Relaxed structures from a DFT study of a free-standing 0.94 nm diameter [2-1-10] nanowire of Ru (P63/mmc); 14 atoms per repeat

They can include metastable forms, forms that only their symmetry keeps from distorting, and reference structures, such as a clean host or a free molecule. Many lattices were held, and may come from another functional.

A wire (14 Ru atoms), relaxed in PBEsol:
14
Lattice="2.7087 0 0 0 19.9 0 0 -9.95 17.2339" pbc="T F F"
Ru 0 1.988 5.522
Ru 1.354 4.202 5.523
Ru 0 6.43 5.523
Ru 0 3.404 7.547
Ru 1.354 1.184 7.574
Ru 1.354 5.755 7.55
Ru 0 7.976 7.62
Ru 0 1.974 9.614
Ru 1.354 4.195 9.684
Ru 0 6.546 9.687
Ru 1.354 8.766 9.66
Ru 0 3.52 11.711
Ru 1.354 5.748 11.711
Ru 0 7.962 11.712

A wire (14 Ru atoms), relaxed in r2SCAN:
14
Lattice="2.7087 0 0 0 19.9 0 0 -9.95 17.2339" pbc="T F F"
Ru 0 1.973 5.498
Ru 1.354 4.2 5.504
Ru 0 6.438 5.492
Ru 0 3.385 7.541
Ru 1.354 5.765 7.537
Ru 1.354 1.153 7.57
Ru 0 7.996 7.621
Ru 0 1.954 9.613
Ru 1.354 4.185 9.696
Ru 0 6.565 9.693
Ru 1.354 8.797 9.664
Ru 0 3.512 11.742
Ru 1.354 5.75 11.73
Ru 0 7.977 11.736

A wire (14 Ru atoms, net moment 2 μB), relaxed in r2SCAN:
14
Lattice="2.7087 0 0 0 19.9 0 0 -9.95 17.2339" pbc="T F F"
Ru 0 1.974 5.496
Ru 1.354 4.198 5.503
Ru 0 6.439 5.487
Ru 0 3.383 7.542
Ru 1.354 5.759 7.537
Ru 1.354 1.151 7.569
Ru 0 7.997 7.624
Ru 0 1.953 9.61
Ru 1.354 4.191 9.697
Ru 0 6.567 9.692
Ru 1.354 8.799 9.665
Ru 0 3.511 11.746
Ru 1.354 5.752 11.731
Ru 0 7.976 11.738
